Relaxed structures: NaInP

In NaInP, a fraction x of the P atoms was replaced by As. Every composition used one cell of 12 atoms with 4 of these sites, and the atoms and the lattice relaxed.

NaInP (P-1), relaxed in HSE06:
{"group": "P-1", "cell": {"a": 4.113, "b": 5.543, "c": 7.296, "alpha": 79.49, "beta": 89.99, "gamma": 68.24}, "sites": [["In", "2i", 0.3788, 0.2423, 0.061], ["Na", "2i", 0.1259, 0.7483, 0.348], ["P", "2i", 0.1804, 0.6392, 0.753]]}

NaInP (P-1), relaxed in PBEsol:
{"group": "P-1", "cell": {"a": 4.087, "b": 5.508, "c": 7.258, "alpha": 100.59, "beta": 90.0, "gamma": 111.76}, "sites": [["In", "2i", 0.3787, 0.7575, 0.0608], ["Na", "2i", 0.1243, 0.2485, 0.3447], ["P", "2i", 0.1801, 0.3604, 0.7504]]}

NaInP (P-1), relaxed in r2SCAN:
{"group": "P-1", "cell": {"a": 4.116, "b": 5.541, "c": 7.28, "alpha": 100.54, "beta": 90.0, "gamma": 111.79}, "sites": [["In", "2i", 0.3791, 0.7582, 0.0616], ["Na", "2i", 0.1253, 0.2505, 0.3458], ["P", "2i", 0.1805, 0.361, 0.7515]]}

Na4In4AsP3 (P1), relaxed in PBEsol:
12
Lattice="-5.1298 2.0579 0.0002 5.1298 6.1737 0.0017 -3.6926 -2.0596 -7.1693" pbc="T T T"
In -5.019 -0.012 -6.713
In -5.028 4.124 -6.711
P -5.879 2.057 -5.378
P -0.79 4.113 -5.375
Na -2.919 6.177 -4.776
Na -2.904 2.049 -4.674
Na -0.75 0.023 -2.475
Na -0.801 4.091 -2.488
P -2.908 2.057 -1.756
As 2.185 4.119 -1.849
In 1.338 2.032 -0.402
In 1.321 6.201 -0.406

Na4In4AsP3 (P1), relaxed in r2SCAN:
12
Lattice="-5.1584 2.0727 -0.0033 5.1578 6.2167 0.005 -3.7179 -2.0735 -7.1943" pbc="T T T"
In -5.048 -0.01 -6.731
In -5.057 4.153 -6.73
P -5.917 2.073 -5.407
P -0.8 4.142 -5.403
Na -2.931 6.221 -4.779
Na -2.916 2.065 -4.684
Na -0.768 0.02 -2.491
Na -0.814 4.123 -2.506
P -2.925 2.072 -1.757
As 2.197 4.147 -1.843
In 1.342 2.046 -0.409
In 1.325 6.244 -0.415

Na2In2AsP (P-1), relaxed in PBEsol:
{"group": "P-1", "cell": {"a": 5.546, "b": 8.071, "c": 8.386, "alpha": 61.65, "beta": 71.48, "gamma": 72.33}, "sites": [["As", "2i", 0.1093, 0.2827, 0.2582], ["In", "2i", 0.0324, 0.6636, 0.059], ["In", "2i", 0.4551, 0.8445, 0.9402], ["Na", "2i", 0.0148, 0.8901, 0.3337], ["Na", "2i", 0.4846, 0.6097, 0.6493], ["P", "2i", 0.3984, 0.2152, 0.7545]]}

Na2In2AsP (P-1), relaxed in r2SCAN:
{"group": "P-1", "cell": {"a": 5.575, "b": 8.121, "c": 8.421, "alpha": 61.6, "beta": 71.4, "gamma": 72.38}, "sites": [["As", "2i", 0.1093, 0.2836, 0.2568], ["In", "2i", 0.0325, 0.6633, 0.06], ["In", "2i", 0.4549, 0.8449, 0.9392], ["Na", "2i", 0.0153, 0.8904, 0.3357], ["Na", "2i", 0.4838, 0.6102, 0.6482], ["P", "2i", 0.3987, 0.2148, 0.7556]]}

NaInAs (P-1), relaxed in HSE06:
{"group": "P-1", "cell": {"a": 4.233, "b": 5.614, "c": 7.523, "alpha": 79.82, "beta": 89.99, "gamma": 67.9}, "sites": [["As", "2i", 0.1786, 0.6425, 0.7489], ["In", "2i", 0.3792, 0.2415, 0.0585], ["Na", "2i", 0.125, 0.7503, 0.3434]]}

NaInAs (P-1), relaxed in PBEsol:
{"group": "P-1", "cell": {"a": 4.206, "b": 5.586, "c": 7.461, "alpha": 100.29, "beta": 90.02, "gamma": 112.1}, "sites": [["As", "2i", 0.1783, 0.3568, 0.7457], ["In", "2i", 0.379, 0.758, 0.0582], ["Na", "2i", 0.1236, 0.2467, 0.339]]}

NaInAs (P-1), relaxed in r2SCAN:
{"group": "P-1", "cell": {"a": 4.233, "b": 5.613, "c": 7.486, "alpha": 100.22, "beta": 90.01, "gamma": 112.14}, "sites": [["As", "2i", 0.1789, 0.3579, 0.7472], ["In", "2i", 0.3795, 0.759, 0.0592], ["Na", "2i", 0.1245, 0.2488, 0.3413]]}
